Relaxed structures from a DFT study of an O vacancy in amorphous In-Ga-Zn oxide (In:Ga:Zn = 5:1:3)

They can include metastable forms and reference structures, such as a clean host or a free molecule. Learned potentials proposed many of the starting structures, and made any amorphous part.

A periodic cell (Ga8In40O95Zn24, charge +2), relaxed in HSE06:
167
Lattice="12.9704 0 0 0 12.9704 0 0 0 12.9704" pbc="T T T"
O 10.181 2.713 0.05
O 2.884 2.999 0.063
O 0.218 4.542 0.291
In 11.04 4.705 0.38
Zn 11.944 11.399 0.417
O 10.479 10.148 0.543
O 7.513 1.371 0.611
Zn 0.885 6.39 0.556
In 7.276 4.288 0.813
Zn 3.778 4.569 0.759
O 10.882 0.086 0.938
O 2.764 6.216 1.065
Zn 4.191 0.616 1.202
In 1.097 2.707 1.202
In 4.042 7.895 1.182
O 5.896 8.872 1.267
O 2.187 0.533 1.432
In 2.566 11.253 1.398
Zn 9.259 1.829 1.52
Zn 7.558 7.814 1.612
O 2.522 9.197 1.563
O 0.389 11.016 1.681
O 4.646 11.703 1.68
In 6.506 10.703 2.012
O 7.372 5.982 2.083
In 0.496 8.936 2.126
Ga 10.159 9.797 2.241
Zn 6.816 1.43 2.419
O 7.911 3.2 2.436
O 10.552 5.007 2.36
O 0.517 6.838 2.58
O 8.42 9.309 2.635
O 4.345 4.512 2.652
O 12.931 1.83 2.833
In 11.479 0.234 2.866
O 4.905 1.336 2.901
O 1.78 3.866 2.987
O 11.488 8.742 3.013
O 7.032 12.479 3.052
Zn 5.723 5.731 3.19
In 2.413 5.902 3.235
O 4.309 7.174 3.23
O 10.399 11.301 3.322
In 1.499 0.36 3.424
O 9.728 1.183 3.395
In 8.798 4.894 3.605
In 11.58 6.42 3.555
O 2.855 11.792 3.624
In 3.695 2.875 3.675
In 4.88 12.34 3.878
O 5.605 10.326 4.097
In 8.711 12.384 4.264
O 12.796 12.396 4.31
O 9.636 6.732 4.382
O 0.857 9.487 4.414
In 0.461 3.133 4.612
O 6.824 4.92 4.558
In 11.951 10.422 4.616
O 2.261 1.749 4.698
In 8.819 8.704 4.67
In 4.909 8.429 4.769
O 12.495 5.05 4.87
O 6.971 7.929 4.873
Zn 2.238 10.807 5.107
O 2.259 6.411 5.322
O 7.695 1.213 5.385
O 9.12 3.719 5.419
In 9.92 1.82 5.513
O 4.637 3.076 5.51
O 8.158 10.791 5.556
In 6.771 3.1 5.684
O 10.442 9.453 5.656
O 10.328 12.691 5.751
O 12.058 2 5.931
In 1.515 8.226 5.924
O 3.423 9.405 5.873
Zn 6.277 10.745 5.952
O 5.148 12.477 6.043
In 7.05 6.315 6.127
In 12.574 0.002 6.397
O 1.544 3.715 6.362
O 5.067 7.048 6.487
O 1.761 12.143 6.476
Ga 3.212 3.023 6.712
In 0.332 5.388 6.774
O 12.402 10.853 6.83
Zn 6.731 0.451 6.927
Zn 3.466 6.095 6.972
O 12.751 7.52 7.03
In 9.635 11.218 7.1
Zn 3.515 12.822 7.106
O 7.224 4.583 7.226
Zn 11.453 8.867 7.202
Zn 9.06 3.822 7.432
O 9.779 2.002 7.687
O 5.874 9.935 7.696
O 6.255 2.133 7.795
O 1.821 9.129 7.82
O 3.102 1.584 7.858
O 3.846 4.381 7.863
O 7.789 7.327 7.948
O 11.913 4.496 8.097
In 3.831 9.637 8.128
O 7.89 12.271 8.103
O 1.784 6.153 8.199
Zn 6.006 7.896 8.163
In 1.119 11.085 8.191
In 11.756 2.423 8.322
Zn 5.674 3.999 8.306
O 0.236 0.885 8.37
O 10.179 9.636 8.399
O 10.732 12.311 8.605
O 3.2 11.549 8.79
Ga 1.767 1.637 9.111
In 0.871 7.823 9.138
O 4.37 7.86 9.075
O 9.313 4.428 9.241
Zn 7.903 5.796 9.238
In 9.219 0.577 9.334
Zn 2.506 4.704 9.336
Zn 8.935 8.516 9.288
In 6.644 11.048 9.342
In 11.047 5.609 9.64
Zn 6.125 1.723 9.679
O 1.275 3.278 9.813
O 6.247 5.128 9.806
O 0.32 10.122 9.85
In 11.384 10.958 9.982
O 10.784 1.824 10.236
O 9.309 6.862 10.241
O 12.251 7.158 10.245
O 5.971 12.812 10.253
O 7.717 9.616 10.395
O 4.706 2.861 10.512
O 7.922 1.815 10.566
O 5.031 10.297 10.632
O 2.479 0.81 10.656
Ga 3.728 7.332 10.715
O 3.502 5.494 10.82
O 2.121 8.153 10.762
In 3.931 12.033 10.875
In 9.367 3.297 11.045
Ga 5.105 4.607 11.073
O 10.649 9.363 11.085
O 11.362 4.346 11.24
O 9.105 12.284 11.186
Zn 0.205 3.549 11.415
O 12.274 12.17 11.595
Ga 3.596 1.996 11.683
Zn 1.397 9.656 11.676
Ga 11.702 8.038 11.833
Zn 1.11 0.012 11.945
In 7.253 0.122 12.011
In 6.198 9.213 12.02
In 11.257 1.032 12.12
Ga 9.017 6.745 12.054
In 9.017 10.312 12.058
O 4.769 7.712 12.159
O 2.28 11.341 12.176
O 4.597 0.583 12.332
O 8.634 4.931 12.345
O 0.249 1.789 12.424
O 8.055 8.154 12.682
O 5.512 4.513 12.837
O 10.711 6.801 12.799
O 0.233 8.312 12.893
O 7.179 11.035 12.923

A periodic cell (Ga8In40O95Zn24, charge +2), relaxed in r2SCAN:
167
Lattice="12.9704 0 0 0 12.9704 0 0 0 12.9704" pbc="T T T"
O 5.88 4.265 0.077
O 0.29 4.433 0.272
Zn 12.352 10.928 0.336
O 9.775 3.506 0.401
In 11.243 5.017 0.602
O 10.472 10.655 0.635
In 7.828 4.587 0.847
O 10.436 0.654 0.88
Zn 4.216 4.364 0.985
O 2.971 5.945 1
Zn 4.162 0.621 1.095
O 2.162 0.742 1.124
In 1.13 2.671 1.092
In 4.162 7.729 1.092
O 5.912 8.961 1.134
O 4.729 11.727 1.063
In 2.845 11.011 1.329
O 7.439 0.965 1.525
Zn 9.218 2.066 1.619
Zn 7.623 7.937 1.575
O 2.667 9.005 1.731
In 6.511 10.883 1.692
O 0.72 11.234 1.787
O 7.537 6.166 2.155
In 0.602 9.013 2.236
Ga 10.125 10.125 2.317
O 8.039 3.433 2.568
O 10.577 5.355 2.563
O 8.466 9.376 2.618
In 11.371 0.351 2.694
O 12.911 1.867 2.664
Zn 6.388 2.358 2.707
O 4.968 3.957 2.731
O 4.581 1.349 2.809
O 0.489 7.006 2.825
O 1.894 3.914 2.998
O 4.399 6.825 2.995
O 11.576 9.196 3.039
In 1.439 0.147 3.052
In 2.298 6.013 3.076
Zn 5.961 5.625 3.192
O 10.141 11.657 3.377
O 3.155 11.932 3.426
O 6.671 11.668 3.546
O 9.834 1.474 3.557
In 8.309 12.941 3.693
In 3.525 2.856 3.836
In 8.942 4.849 3.912
In 11.608 6.613 3.887
O 12.711 12.535 4.183
In 5.028 12.816 4.186
O 1.038 9.796 4.413
O 6.738 1.373 4.532
In 0.36 3.123 4.497
O 1.892 1.523 4.646
O 6.718 7.61 4.592
In 8.517 8.648 4.629
O 6.903 4.857 4.702
In 12.001 10.602 4.715
O 9.532 6.749 4.83
In 4.631 7.854 4.798
O 12.188 4.801 4.88
Zn 2.649 10.848 4.961
O 2.694 6.788 5.101
O 4.215 9.783 5.251
O 10.34 9.563 5.574
In 10.045 1.715 5.673
O 4.428 3.001 5.688
O 8.911 3.448 5.741
O 12.467 7.431 5.673
In 1.383 8.224 5.712
O 8.908 12.854 5.749
In 6.586 3.084 5.835
O 12.114 1.955 6.008
O 7.642 9.999 5.963
In 0.497 0.356 6.135
O 1.474 3.874 6.216
In 7.101 6.283 6.226
Zn 5.801 10.453 6.157
O 5.313 12.43 6.223
O 2.193 12.072 6.448
O 5.074 6.926 6.643
Zn 7.111 0.224 6.705
In 12.92 5.442 6.739
O 12.363 11.459 6.701
In 9.264 10.997 6.774
Ga 3.03 3.18 6.879
Zn 11.059 8.341 6.894
O 6.866 4.559 7.45
Zn 3.392 6.366 7.369
Zn 3.785 12.763 7.548
O 1.823 9.071 7.577
O 7.011 1.904 7.713
O 9.914 1.695 7.847
Zn 8.619 3.405 7.776
O 2.94 1.618 7.868
O 1.514 6.274 8.009
O 7.724 7.374 7.994
In 1.021 11.04 7.96
O 3.569 4.49 8.096
Zn 5.923 8.024 8.136
O 5.493 9.929 8.06
O 11.894 4.385 8.203
O 11.807 7.177 8.158
O 8.057 12.069 8.155
O 10.184 9.84 8.316
O 0.256 0.739 8.419
In 11.837 2.363 8.387
Zn 5.351 4.521 8.684
In 3.619 9.573 9.014
O 4.266 7.51 9.06
In 0.662 7.891 9.142
O 2.712 11.457 9.127
O 4.997 12.815 9.145
Ga 1.716 1.559 9.227
Zn 8.865 8.66 9.153
O 9.241 4.411 9.285
Zn 1.965 4.78 9.283
In 9.071 0.523 9.409
Zn 6.005 1.485 9.353
Zn 7.929 5.873 9.366
In 6.538 11.287 9.419
In 11.111 5.793 9.597
O 0.211 10.002 9.643
O 0.963 3.184 9.744
In 11.307 10.704 9.924
O 6.244 5.369 10.131
O 9.415 7.052 10.123
O 4.998 2.929 10.329
O 10.568 1.805 10.426
O 7.704 9.752 10.363
O 7.273 0.224 10.454
O 2.321 8.567 10.483
Ga 3.597 7.165 10.745
O 4.971 10.422 10.746
O 2.545 1.025 10.811
O 12.661 6.974 10.755
O 9.963 12.058 10.759
O 2.659 5.623 10.876
In 3.845 12.207 10.872
In 9.468 3.532 11.225
O 10.668 9.237 11.231
Ga 6.307 3.987 11.309
O 11.327 4.545 11.314
Zn 12.853 3.391 11.369
Zn 1.327 9.969 11.439
Ga 3.773 2.27 11.56
O 7.59 2.642 11.582
O 12.616 11.968 11.686
In 6.222 9.189 11.913
In 11.242 0.56 11.983
O 8.379 5.392 12
Ga 9.153 7.047 11.951
Ga 11.902 8.072 12.007
In 9.081 10.409 12.05
O 4.761 7.651 12.056
O 4.844 0.862 12.243
O 2.389 11.412 12.213
Zn 1.253 0.123 12.262
O 0.061 1.735 12.38
In 7.023 0.631 12.479
Zn 1.867 5.272 12.537
O 8.144 8.408 12.67
O 7.349 11.342 12.808
O 2.935 3.274 12.852
O 0.176 9.102 12.919
O 10.733 6.988 12.963

A periodic cell (Ga8In40O95Zn24, charge +2), relaxed in HSE06:
167
Lattice="12.9704 0 0 0 12.9704 0 0 0 12.9704" pbc="T T T"
O 5.895 4.269 0.083
O 0.283 4.427 0.279
O 9.76 3.519 0.389
Zn 12.335 10.91 0.355
In 11.236 5.002 0.594
O 10.446 10.662 0.639
In 7.834 4.604 0.849
O 10.477 0.675 0.895
Zn 4.228 4.363 0.99
O 2.988 5.955 1.023
Zn 4.148 0.628 1.098
O 2.149 0.754 1.135
In 1.11 2.663 1.082
In 4.17 7.745 1.111
O 5.918 8.986 1.127
O 4.699 11.735 1.071
In 2.831 11.009 1.317
O 7.433 1 1.477
Zn 9.212 2.067 1.606
Zn 7.634 7.96 1.568
O 2.667 9.011 1.724
In 6.483 10.915 1.657
O 0.743 11.227 1.788
O 7.534 6.181 2.14
In 0.613 9.02 2.248
Ga 10.123 10.152 2.329
O 8.053 3.455 2.565
O 10.605 5.315 2.567
O 8.504 9.346 2.647
In 11.367 0.382 2.718
O 12.924 1.877 2.673
Zn 6.402 2.363 2.698
O 4.979 3.955 2.736
O 4.577 1.354 2.817
O 0.496 7.019 2.839
O 1.915 3.929 3.026
O 4.414 6.839 3.001
O 11.61 9.278 3.026
In 1.446 0.149 3.054
In 2.304 6.021 3.08
Zn 5.977 5.622 3.193
O 10.122 11.691 3.366
O 3.159 11.946 3.431
O 6.677 11.701 3.495
O 9.82 1.474 3.572
In 8.318 12.936 3.712
In 3.538 2.86 3.834
In 8.946 4.851 3.913
In 11.636 6.551 3.892
O 12.713 12.536 4.169
In 5.039 12.821 4.172
O 1.045 9.79 4.432
O 6.743 1.379 4.523
In 0.386 3.115 4.502
O 1.888 1.52 4.645
O 6.724 7.589 4.635
In 8.527 8.613 4.63
O 6.921 4.852 4.711
In 12.018 10.608 4.715
O 9.579 6.744 4.785
In 4.634 7.85 4.801
O 12.219 4.777 4.897
Zn 2.664 10.847 4.957
O 2.69 6.808 5.078
O 4.228 9.772 5.236
O 10.353 9.571 5.565
In 10.027 1.707 5.681
O 4.428 3.016 5.682
O 12.48 7.396 5.672
In 1.376 8.214 5.709
In 6.588 3.075 5.828
O 8.913 3.436 5.751
O 8.909 12.844 5.758
O 7.642 9.984 5.934
O 12.1 1.932 5.994
In 0.5 0.346 6.123
O 1.47 3.855 6.238
Zn 5.799 10.448 6.161
O 5.322 12.429 6.2
In 7.038 6.258 6.251
O 2.195 12.076 6.449
Zn 7.115 0.216 6.72
In 12.935 5.429 6.75
O 5.045 6.942 6.652
O 12.39 11.461 6.691
In 9.238 10.973 6.759
Ga 3.04 3.187 6.883
Zn 11.059 8.315 6.865
O 6.838 4.536 7.444
Zn 3.383 6.378 7.408
Zn 3.794 12.776 7.539
O 1.811 9.059 7.569
O 7.009 1.901 7.704
Zn 8.607 3.386 7.782
O 2.964 1.633 7.877
O 9.931 1.673 7.859
In 1.037 11.022 7.94
O 1.502 6.277 8.021
O 7.693 7.347 7.996
O 3.566 4.497 8.102
Zn 5.904 8.03 8.146
O 5.49 9.937 8.069
O 11.899 4.381 8.202
O 11.804 7.174 8.158
O 8.065 12.054 8.163
In 11.852 2.366 8.298
O 10.14 9.804 8.291
O 0.273 0.786 8.386
Zn 5.345 4.495 8.706
In 3.624 9.585 9.031
O 4.251 7.533 9.087
In 0.648 7.898 9.136
O 2.709 11.446 9.121
O 5.002 12.808 9.148
Ga 1.725 1.583 9.22
Zn 8.823 8.634 9.15
O 9.243 4.399 9.281
Zn 1.98 4.796 9.309
In 9.095 0.496 9.422
Zn 6.018 1.477 9.362
Zn 7.931 5.855 9.373
In 6.54 11.29 9.426
In 11.11 5.789 9.593
O 0.18 10.02 9.614
O 0.989 3.198 9.756
In 11.258 10.632 9.883
O 6.243 5.365 10.135
O 9.416 7.04 10.121
O 5.002 2.928 10.34
O 7.689 9.751 10.368
O 7.291 0.217 10.451
O 10.518 1.772 10.474
O 2.295 8.593 10.472
O 12.644 6.989 10.739
O 4.975 10.436 10.749
O 9.989 12.017 10.738
O 2.55 1.029 10.8
Ga 3.564 7.201 10.767
O 2.64 5.659 10.903
In 3.837 12.21 10.858
In 9.465 3.525 11.219
O 10.655 9.224 11.248
Ga 6.313 3.995 11.318
O 11.318 4.54 11.302
Zn 12.843 3.382 11.352
Zn 1.294 9.999 11.428
Ga 3.771 2.267 11.561
O 7.584 2.646 11.554
O 12.631 11.976 11.737
Ga 9.152 7.041 11.946
In 6.217 9.195 11.912
In 11.252 0.545 11.993
O 8.375 5.39 11.999
Ga 11.897 8.061 12.013
O 4.73 7.694 12.072
In 9.075 10.405 12.054
O 4.84 0.862 12.241
O 2.402 11.415 12.204
Zn 1.257 0.124 12.267
O 0.059 1.741 12.376
In 7.013 0.658 12.454
Zn 1.878 5.269 12.572
O 8.137 8.403 12.653
O 7.35 11.351 12.8
O 2.941 3.267 12.862
O 0.164 9.095 12.92
O 10.732 6.965 12.955

A periodic cell (Ga8In40O95Zn24), relaxed in r2SCAN:
167
Lattice="12.9704 0 0 0 12.9704 0 0 0 12.9704" pbc="T T T"
O 5.789 4.246 0.045
O 10.793 7.05 0.026
O 10.417 2.795 0.25
O 0.327 4.463 0.203
Zn 12.202 11.186 0.393
In 11.173 4.939 0.525
O 10.497 10.082 0.472
Zn 4.101 4.372 0.889
O 2.977 6.037 0.95
O 11.134 12.776 0.976
Zn 4.467 0.758 1.138
O 7.586 1.657 1.065
In 1.181 2.645 1.075
In 7.499 4.296 1.134
In 4.122 7.816 1.105
O 2.548 9.181 1.109
O 2.383 0.675 1.211
O 5.888 8.952 1.268
In 2.841 11.274 1.296
Zn 7.517 7.845 1.639
O 4.815 11.822 1.574
Zn 9.394 2.177 1.756
O 0.703 11.228 1.77
In 6.629 10.752 1.99
In 0.571 9.046 2.154
Ga 10.169 9.809 2.2
O 7.361 6.092 2.297
O 10.527 5.362 2.491
O 12.935 1.763 2.651
O 8.425 9.32 2.651
O 4.436 4.458 2.8
O 0.701 7.06 2.82
In 11.45 0.208 2.896
O 4.967 1.393 2.937
O 8.153 3.435 2.869
O 1.842 3.776 2.857
Zn 7.003 1.615 2.985
O 11.51 8.831 3.048
O 7.068 12.486 3.049
In 1.436 0.174 3.097
In 2.413 5.833 3.071
O 4.265 7.199 3.154
Zn 5.719 5.785 3.362
O 10.362 11.269 3.378
O 9.793 1.285 3.451
O 2.947 11.756 3.505
In 11.771 6.553 3.725
In 3.626 2.787 3.75
In 4.932 12.396 3.87
In 8.844 5.119 4.002
O 5.601 10.357 4.056
In 8.706 12.408 4.248
O 0.84 9.677 4.341
O 12.804 12.422 4.304
In 0.447 2.971 4.442
O 2.119 1.54 4.534
O 12.32 4.706 4.684
In 4.827 8.506 4.676
In 8.658 8.846 4.73
O 6.773 5.17 4.845
O 9.732 6.907 4.833
In 11.874 10.428 4.756
O 7.434 1.425 5.029
O 6.846 7.979 5.002
Zn 2.219 10.941 5.067
O 2.219 6.241 5.175
O 8.106 10.781 5.494
In 9.872 1.953 5.583
O 4.519 3.076 5.616
In 1.395 8.102 5.582
O 3.241 9.403 5.727
O 10.094 12.835 5.736
In 6.636 3.306 5.85
O 8.922 3.776 5.8
O 12.476 7.198 5.754
O 12.015 2.047 5.926
O 10.322 9.455 5.912
Zn 6.25 10.751 5.995
O 5.167 12.495 5.995
O 1.512 3.638 6.241
In 12.915 0.207 6.328
In 0.164 5.247 6.544
In 6.684 6.56 6.512
O 4.673 7.255 6.487
Zn 10.721 7.6 6.524
O 1.831 12.128 6.551
Zn 6.822 0.469 6.687
O 12.167 11.229 6.744
Ga 3.126 3.022 6.817
Zn 3.258 6.005 6.804
In 9.737 11.251 7.035
Zn 3.66 12.663 7.373
O 6.785 4.753 7.559
O 1.495 8.838 7.615
O 6.785 2.141 7.726
O 5.789 9.979 7.718
O 9.732 1.853 7.819
In 3.782 9.182 7.822
O 7.921 12.252 7.817
O 2.976 1.556 7.881
Zn 8.474 3.436 7.887
O 3.619 4.464 7.966
O 1.477 6.148 8.029
O 11.906 4.56 8.125
O 7.774 7.431 8.107
In 0.945 10.847 8.068
O 0.104 0.947 8.418
In 11.648 2.527 8.397
O 10.816 7.631 8.383
O 2.973 10.972 8.695
Zn 5.3 4.558 8.806
Zn 6.46 8.52 8.946
O 10.268 11.672 9.01
O 4.895 12.787 8.961
Ga 1.667 1.619 9.159
O 4.643 7.806 9.172
In 6.574 11.396 9.241
Zn 5.86 1.47 9.302
O 9.233 4.452 9.331
Zn 2.148 4.78 9.293
In 0.84 7.72 9.26
In 9.175 0.453 9.43
Zn 7.874 5.897 9.365
Zn 9.409 8.546 9.449
In 10.987 5.858 9.56
O 1.113 3.255 9.811
In 11.976 10.965 9.945
O 7.818 9.685 10.134
O 7.194 0.259 10.219
O 10.7 1.865 10.324
O 4.883 2.909 10.314
O 6.261 5.338 10.276
O 9.252 6.872 10.481
In 3.701 11.857 10.486
O 2.259 8.573 10.559
O 2.553 0.852 10.669
O 12.456 7.158 10.651
Ga 3.722 7.397 10.696
O 2.739 5.819 10.825
O 5.291 10.577 10.753
O 10.688 9.496 10.878
In 9.524 3.484 11.233
O 7.634 2.662 11.349
Ga 6.236 3.838 11.298
O 11.35 4.573 11.266
Zn 12.929 3.445 11.367
Ga 3.758 2.063 11.558
O 12.454 12.132 11.613
O 9.364 12.77 11.631
In 9.168 10.671 11.941
Ga 11.7 8.279 11.971
Zn 1.227 0.065 12.072
O 4.791 7.833 12.095
In 6.316 9.349 12.056
Zn 1.772 9.491 12.14
O 2.418 11.398 12.124
In 11.177 0.899 12.22
In 7.296 0.578 12.291
O 5.001 0.897 12.292
Ga 9.083 6.855 12.278
O 0.215 1.743 12.358
Zn 1.879 5.361 12.459
O 8.869 5.064 12.728
O 2.93 3.21 12.767
O 8.039 8.254 12.754
O 0.032 9.165 12.926
O 7.342 11.167 12.925

A periodic cell (Ga8In40O95Zn24), relaxed in HSE06:
167
Lattice="12.9704 0 0 0 12.9704 0 0 0 12.9704" pbc="T T T"
O 10.81 7.045 0.001
O 5.813 4.242 0.055
O 10.419 2.798 0.236
O 0.33 4.462 0.199
Zn 12.203 11.189 0.396
In 11.177 4.938 0.517
O 10.491 10.108 0.491
Zn 4.117 4.374 0.895
O 3 6.049 0.96
O 11.179 12.802 0.985
Zn 4.451 0.737 1.149
O 7.61 1.522 1.09
In 1.187 2.647 1.075
In 7.506 4.406 1.137
In 4.128 7.836 1.11
O 2.55 9.18 1.118
O 2.371 0.671 1.236
O 5.89 8.967 1.254
In 2.814 11.271 1.316
Zn 7.53 7.888 1.637
O 4.784 11.804 1.594
Zn 9.365 2.169 1.73
O 0.702 11.189 1.773
In 6.601 10.759 1.982
In 0.562 9.034 2.155
Ga 10.178 9.825 2.216
O 7.354 6.141 2.307
O 10.549 5.359 2.484
O 12.958 1.78 2.659
O 8.439 9.34 2.665
O 8.154 3.459 2.805
O 4.452 4.459 2.804
O 0.688 7.051 2.8
In 11.463 0.24 2.9
O 1.861 3.791 2.851
O 4.947 1.374 2.95
Zn 6.985 1.589 2.972
In 1.453 0.205 3.123
In 2.414 5.848 3.067
O 11.518 8.848 3.051
O 7.044 12.443 3.086
O 4.275 7.214 3.151
O 9.793 1.284 3.445
Zn 5.723 5.793 3.378
O 10.379 11.291 3.38
O 2.931 11.768 3.525
In 11.781 6.539 3.727
In 3.642 2.8 3.75
In 4.919 12.38 3.882
In 8.866 5.1 3.999
O 5.564 10.337 4.071
In 8.713 12.399 4.225
O 12.815 12.436 4.29
In 0.465 2.99 4.436
O 0.829 9.655 4.367
O 2.132 1.574 4.538
O 12.33 4.706 4.692
In 4.824 8.485 4.702
In 8.659 8.844 4.729
In 11.881 10.445 4.749
O 6.808 5.16 4.835
O 9.736 6.902 4.807
O 7.398 1.448 5.004
O 6.856 7.993 5.032
Zn 2.217 10.916 5.073
O 2.234 6.278 5.152
O 8.11 10.781 5.485
In 9.902 1.949 5.571
O 4.52 3.099 5.614
In 1.381 8.098 5.617
O 10.047 12.847 5.731
In 6.639 3.301 5.836
O 8.946 3.754 5.772
O 12.479 7.173 5.762
O 3.239 9.379 5.758
O 12.033 2.024 5.88
O 10.322 9.469 5.896
Zn 6.252 10.745 5.989
O 5.164 12.491 5.994
O 1.524 3.669 6.229
In 12.937 0.212 6.322
In 6.693 6.541 6.501
O 4.697 7.209 6.464
Zn 10.728 7.615 6.508
In 0.145 5.231 6.559
O 1.823 12.115 6.559
Zn 6.827 0.473 6.67
O 12.16 11.257 6.72
Ga 3.125 3.029 6.809
Zn 3.26 5.991 6.783
In 9.722 11.263 7.013
Zn 3.66 12.673 7.376
O 6.798 4.731 7.53
O 1.471 8.848 7.635
O 6.782 2.137 7.72
O 5.765 9.993 7.72
O 9.744 1.841 7.819
In 3.758 9.225 7.84
O 7.904 12.239 7.818
O 2.966 1.565 7.87
Zn 8.482 3.424 7.873
O 3.627 4.459 7.966
O 1.47 6.147 8.019
O 11.903 4.535 8.135
O 7.729 7.403 8.114
In 0.918 10.851 8.072
O 0.11 0.985 8.405
In 11.63 2.517 8.426
O 10.746 7.594 8.365
O 2.941 10.984 8.716
Zn 5.325 4.515 8.785
Zn 6.431 8.521 8.919
O 10.262 11.671 8.98
O 4.888 12.777 8.976
Ga 1.674 1.635 9.162
O 4.598 7.835 9.162
In 6.566 11.395 9.244
Zn 5.868 1.452 9.299
O 9.234 4.432 9.333
Zn 2.17 4.789 9.294
In 0.885 7.701 9.276
In 9.177 0.434 9.427
Zn 7.874 5.879 9.365
In 10.975 5.852 9.548
Zn 9.382 8.531 9.455
O 1.143 3.264 9.832
In 11.949 10.975 9.944
O 7.788 9.675 10.133
O 7.211 0.253 10.221
O 10.688 1.851 10.329
O 4.898 2.886 10.33
O 6.267 5.296 10.266
O 9.248 6.856 10.479
In 3.693 11.848 10.491
O 12.439 7.177 10.6
O 2.251 8.588 10.578
O 2.557 0.853 10.667
Ga 3.716 7.421 10.704
O 2.705 5.861 10.826
O 5.292 10.595 10.764
O 10.676 9.506 10.888
In 9.531 3.482 11.237
Ga 6.245 3.817 11.309
O 11.348 4.573 11.255
O 7.652 2.658 11.386
Zn 12.935 3.446 11.374
Ga 3.765 2.05 11.569
O 12.445 12.132 11.607
O 9.376 12.749 11.626
Ga 11.71 8.274 11.945
In 6.324 9.353 12.045
In 9.171 10.671 11.966
Zn 1.218 0.066 12.057
O 4.791 7.85 12.097
O 2.424 11.411 12.138
In 11.176 0.897 12.224
Zn 1.763 9.512 12.156
In 7.302 0.57 12.283
O 5.009 0.9 12.312
Ga 9.1 6.864 12.27
O 0.213 1.744 12.367
Zn 1.885 5.386 12.484
O 8.886 5.079 12.728
O 8.039 8.245 12.745
O 2.947 3.195 12.785
O 0.025 9.149 12.922
O 7.344 11.145 12.927
